Relaxed crystal structures

Gd2WO6 (P212121), relaxed in r2SCAN+rVV10:
{"group": "P2_12_12_1", "cell": {"a": 5.269, "b": 9.114, "c": 9.976}, "sites": [["Gd", "4a", 0.0235, 0.104, 0.4651], ["Gd", "4a", 0.0333, 0.2192, 0.871], ["W", "4a", 0.0417, 0.4956, 0.3481], ["O", "4a", 0.0734, 0.8468, 0.0271], ["O", "4a", 0.1738, 0.9517, 0.2924], ["O", "4a", 0.1864, 0.6377, 0.8199], ["O", "4a", 0.1916, 0.6384, 0.2369], ["O", "4a", 0.2255, 0.1119, 0.0668], ["O", "4a", 0.2514, 0.5902, 0.492]]}

NaSmCoWO6 (P21), relaxed in r2SCAN+rVV10:
{"group": "P2_1", "cell": {"a": 5.382, "b": 5.504, "c": 7.78, "beta": 90.29}, "sites": [["Na", "2a", 0.2445, 0, 0.0004], ["Sm", "2a", 0.2623, 0.0906, 0.5], ["Co", "2a", 0.2506, 0.5393, 0.7523], ["W", "2a", 0.2424, 0.5363, 0.2313], ["O", "2a", 0.0446, 0.2243, 0.7804], ["O", "2a", 0.0677, 0.2428, 0.2144], ["O", "2a", 0.1588, 0.5121, 0.4941], ["O", "2a", 0.3302, 0.5646, 0.0075], ["O", "2a", 0.447, 0.8109, 0.307], ["O", "2a", 0.4712, 0.8344, 0.6943]]}

NiWO4 (P2/c), relaxed in r2SCAN+rVV10:
{"group": "P2/c", "cell": {"a": 4.562, "b": 5.643, "c": 4.89, "beta": 89.74}, "sites": [["Ni", "2e", 0, 0.1566, 0.25], ["W", "2f", 0.5, 0.6804, 0.25], ["O", "4g", 0.2409, 0.1209, 0.5943], ["O", "4g", 0.2777, 0.3916, 0.0696]]}

Li2FeW2O8 (P-1), relaxed in r2SCAN+rVV10:
{"group": "P-1", "cell": {"a": 4.895, "b": 5.62, "c": 5.868, "alpha": 69.67, "beta": 88.2, "gamma": 64.09}, "sites": [["Li", "2i", 0.4589, 0.0684, 0.2564], ["Fe", "1a", 0, 0, 0], ["W", "2i", 0.229, 0.5347, 0.6653], ["O", "2i", 0.1808, 0.2764, 0.4561], ["O", "2i", 0.2241, 0.2392, 0.9232], ["O", "2i", 0.2634, 0.751, 0.809], ["O", "2i", 0.3305, 0.724, 0.3357]]}

Al2WO6 (P42/mnm), relaxed in r2SCAN+rVV10:
{"group": "P4_2/mnm", "cell": {"a": 4.475, "c": 8.595}, "sites": [["Al", "4e", 0, 0, 0.3358], ["W", "2a", 0, 0, 0], ["O", "4f", 0.3049, 0.3049, 0], ["O", "8j", 0.3013, 0.3013, 0.3336]]}
